Relaxed surfaces of SiAuSc (F-43m)

Miller indices refer to the conventional cell with roughly a = 6.2 Å. A slab's termination, or an adsorbate's site, needn't be the most stable one. Unless it was free, the lattice is the bulk crystal's, which may come from another functional.

A (111) slab (4 Au, 4 Sc and 4 Si atoms), relaxed in r2SCAN with the first 6 atoms held:
12
Lattice="4.338 0 0 -2.169 3.7568 0 0 0 27.2969" pbc="T T F"
Au 0 2.505 10.992
Si 2.169 1.252 11.877
Sc 0 0 12.763
Au 2.169 1.252 14.534
Si 0 0 15.419
Sc 0 2.505 16.305
Au 0 0 7.9
Si 0 2.505 8.119
Sc 2.169 1.252 9.226
Au 0 0 18.08
Si 0 2.505 18.985
Sc 2.169 1.252 19.744

A (110) slab (7 Au, 7 Sc and 7 Si atoms), relaxed in r2SCAN:
21
Lattice="4.338 0 0 0 6.1349 0 0 0 27.914" pbc="T T F"
Sc 0 3.039 7.398
Si 2.169 4.606 7.361
Au 0 5.872 7.82
Sc 2.169 0.031 9.624
Si 0 1.597 9.607
Au 2.169 3.078 9.592
Au 0 0.041 11.814
Sc 0 3.114 11.777
Si 2.169 4.634 11.791
Sc 2.169 0.042 13.957
Si 0 1.586 13.957
Au 2.169 3.103 13.957
Au 0 0.041 16.1
Sc 0 3.114 16.137
Si 2.169 4.634 16.123
Sc 2.169 0.031 18.29
Si 0 1.597 18.307
Au 2.169 3.078 18.322
Au 0 5.872 20.094
Sc 0 3.039 20.516
Si 2.169 4.606 20.553

A (331) slab (10 Au, 10 Sc and 10 Si atoms), relaxed in r2SCAN with the first 12 atoms held:
30
Lattice="4.338 0 0 2.169 9.4545 0 0 0 28.2706" pbc="T T F"
Au 4.338 0.995 11.672
Si 4.338 8.957 12.024
Sc 2.169 7.464 12.376
Au 2.169 4.478 13.08
Si 4.338 2.986 13.432
Sc 2.169 1.493 13.783
Au 4.338 7.962 14.487
Si 2.169 6.469 14.839
Sc 4.338 4.976 15.191
Au 4.338 1.99 15.895
Si 2.169 0.498 16.246
Sc 2.169 8.459 16.598
Si 4.338 7.801 7.789
Au 2.169 9.127 7.951
Sc 2.169 6.277 8.14
Si 4.338 2.033 8.933
Au 2.169 3.323 9.211
Sc 2.169 0.465 9.533
Au 4.338 6.893 10.284
Si 2.169 5.468 10.66
Sc 4.338 3.913 10.931
Au 2.169 5.471 17.292
Si 4.338 4.016 17.64
Sc 2.169 2.474 18.008
Au 4.338 8.905 18.765
Si 2.169 7.396 19.085
Sc 4.338 5.897 19.442
Au 4.338 2.771 19.842
Si 2.169 1.63 20.605
Sc 4.338 0.097 20.661

A (211) slab (10 Au, 10 Sc and 10 Si atoms), relaxed in r2SCAN with the first 12 atoms held:
30
Lattice="4.338 0 0 0 10.6259 0 0 0 26.1705" pbc="T T F"
Au 2.169 0 11.207
Si 2.169 2.656 11.207
Sc 2.169 5.313 11.207
Sc 0 1.771 12.459
Au 0 7.084 12.459
Si 0 9.74 12.459
Au 2.169 3.542 13.711
Si 2.169 6.198 13.711
Sc 2.169 8.855 13.711
Au 0 0 14.964
Si 0 2.656 14.964
Sc 0 5.313 14.964
Si 0 2.762 7.478
Au 0 0.141 7.794
Sc 2.169 4.451 8.067
Si 2.169 9.56 8.38
Sc 2.169 1.575 8.69
Au 2.169 7.176 9.003
Si 0 6.095 9.695
Sc 0 8.889 9.892
Au 0 3.559 9.965
Sc 2.169 1.901 16.227
Au 2.169 7.117 16.239
Si 2.169 9.694 16.208
Au 0 3.441 17.508
Si 0 6.294 17.466
Sc 0 8.938 17.583
Au 2.169 0.241 18.384
Sc 2.169 5.062 18.452
Si 2.169 2.579 18.934
